Relaxed crystal structures

Ba4O3 (R-3m), relaxed in optB86b-vdW:
{"group": "R-3m", "cell": {"a": 3.918, "c": 40.377}, "sites": [["Ba", "6c", 0, 0, 0.1147], ["Ba", "6c", 0, 0, 0.3715], ["O", "3a", 0, 0, 0], ["O", "6c", 0, 0, 0.2513]]}

Ba8O7 (R-3m), relaxed in optB86b-vdW:
{"group": "R-3m", "cell": {"a": 3.909, "c": 78.539}, "sites": [["Ba", "6c", 0, 0, 0.3132], ["Ba", "6c", 0, 0, 0.0602], ["Ba", "6c", 0, 0, 0.4336], ["Ba", "6c", 0, 0, 0.1933], ["O", "3a", 0, 0, 0], ["O", "6c", 0, 0, 0.3742], ["O", "6c", 0, 0, 0.2514], ["O", "6c", 0, 0, 0.1235]]}

Ba7O6 (I4/mmm), relaxed in optB86b-vdW:
{"group": "I4/mmm", "cell": {"a": 3.928, "c": 38.539}, "sites": [["Ba", "2a", 0, 0, 0], ["Ba", "4e", 0, 0, 0.4259], ["Ba", "4e", 0, 0, 0.144], ["Ba", "4e", 0, 0, 0.2853], ["O", "4e", 0, 0, 0.0704], ["O", "4e", 0, 0, 0.3576], ["O", "4e", 0, 0, 0.2142]]}

Ba5O4 (I4/mmm), relaxed in optB86b-vdW:
{"group": "I4/mmm", "cell": {"a": 3.944, "c": 27.383}, "sites": [["Ba", "2a", 0, 0, 0], ["Ba", "4e", 0, 0, 0.397], ["Ba", "4e", 0, 0, 0.2005], ["O", "4e", 0, 0, 0.0993], ["O", "4e", 0, 0, 0.3007]]}

Ba6O5 (P4/mmm), relaxed in optB86b-vdW:
{"group": "P4/mmm", "cell": {"a": 3.931, "c": 16.49}, "sites": [["Ba", "1a", 0, 0, 0], ["Ba", "2h", 0.5, 0.5, 0.1726], ["Ba", "2g", 0, 0, 0.3354], ["Ba", "1d", 0.5, 0.5, 0.5], ["O", "2g", 0, 0, 0.1644], ["O", "2h", 0.5, 0.5, 0.3321], ["O", "1b", 0, 0, 0.5]]}

Ba13O12 (I4/m), relaxed in optB86b-vdW:
{"group": "I4/m", "cell": {"a": 14.107, "c": 5.518}, "sites": [["Ba", "2b", 0, 0, 0.5], ["Ba", "8h", 0.2006, 0.9596, 0], ["Ba", "8h", 0.4231, 0.1151, 0], ["Ba", "8h", 0.2711, 0.3466, 0], ["O", "8h", 0.2309, 0.1524, 0], ["O", "8h", 0.3835, 0.9243, 0], ["O", "8h", 0.4619, 0.3096, 0]]}

Ba17O16 (I4/m), relaxed in optB86b-vdW:
{"group": "I4/m", "cell": {"a": 16.112, "c": 5.522}, "sites": [["Ba", "2b", 0, 0, 0.5], ["Ba", "8h", 0.1538, 0.9081, 0], ["Ba", "8h", 0.3834, 0.9713, 0], ["Ba", "8h", 0.3242, 0.2043, 0], ["Ba", "8h", 0.2654, 0.4411, 0], ["O", "8h", 0.2342, 0.0591, 0], ["O", "8h", 0.2923, 0.8241, 0], ["O", "8h", 0.4704, 0.1176, 0], ["O", "8h", 0.4131, 0.3542, 0]]}

Ba13O12 (Immm), relaxed in optB86b-vdW:
{"group": "Immm", "cell": {"a": 3.904, "b": 5.53, "c": 51.115}, "sites": [["Ba", "2a", 0, 0, 0], ["Ba", "4i", 0, 0, 0.4566], ["Ba", "4i", 0, 0, 0.0788], ["Ba", "4i", 0, 0, 0.3821], ["Ba", "4i", 0, 0, 0.1551], ["Ba", "4i", 0, 0, 0.3067], ["Ba", "4i", 0, 0, 0.231], ["O", "4j", 0.5, 0, 0.0386], ["O", "4j", 0.5, 0, 0.4232], ["O", "4j", 0.5, 0, 0.1156], ["O", "4j", 0.5, 0, 0.3461], ["O", "4j", 0.5, 0, 0.1925], ["O", "4j", 0.5, 0, 0.2693]]}

Ba15O14 (Fmmm), relaxed in optB86b-vdW:
{"group": "Fmmm", "cell": {"a": 16.559, "b": 27.65, "c": 5.53}, "sites": [["Ba", "4b", 0, 0, 0.5], ["Ba", "8g", 0.1725, 0, 0], ["Ba", "8h", 0, 0.1046, 0], ["Ba", "8h", 0, 0.299, 0], ["Ba", "16o", 0.3342, 0.1006, 0], ["Ba", "16o", 0.1679, 0.2002, 0], ["O", "8g", 0.3335, 0, 0], ["O", "8h", 0, 0.1997, 0], ["O", "8h", 0, 0.4008, 0], ["O", "16o", 0.1657, 0.0992, 0], ["O", "16o", 0.3337, 0.2003, 0]]}

Ba15O14 (P-3m1), relaxed in optB86b-vdW:
{"group": "P-3m1", "cell": {"a": 3.907, "c": 48.513}, "sites": [["Ba", "2d", "1/3", "2/3", 0.0434], ["Ba", "2c", 0, 0, 0.1078], ["Ba", "2d", "1/3", "2/3", 0.8272], ["Ba", "2d", "1/3", "2/3", 0.238], ["Ba", "2c", 0, 0, 0.3034], ["Ba", "2d", "1/3", "2/3", 0.6311], ["Ba", "2d", "1/3", "2/3", 0.4345], ["Ba", "1b", 0, 0, 0.5], ["O", "2d", "1/3", "2/3", 0.9299], ["O", "2d", "1/3", "2/3", 0.1375], ["O", "2c", 0, 0, 0.2038], ["O", "2d", "1/3", "2/3", 0.7303], ["O", "2d", "1/3", "2/3", 0.3355], ["O", "2c", 0, 0, 0.4013], ["O", "2d", "1/3", "2/3", 0.5329]]}

Ba15O14 (R-3m), relaxed in optB86b-vdW:
{"group": "R-3m", "cell": {"a": 3.904, "c": 145.689}, "sites": [["Ba", "3a", 0, 0, 0], ["Ba", "6c", 0, 0, 0.3552], ["Ba", "6c", 0, 0, 0.2897], ["Ba", "6c", 0, 0, 0.0655], ["Ba", "6c", 0, 0, 0.4206], ["Ba", "6c", 0, 0, 0.2243], ["Ba", "6c", 0, 0, 0.1307], ["Ba", "6c", 0, 0, 0.4856], ["O", "6c", 0, 0, 0.3224], ["O", "6c", 0, 0, 0.0329], ["O", "6c", 0, 0, 0.3881], ["O", "6c", 0, 0, 0.2566], ["O", "6c", 0, 0, 0.0987], ["O", "6c", 0, 0, 0.4541], ["O", "6c", 0, 0, 0.1902]]}
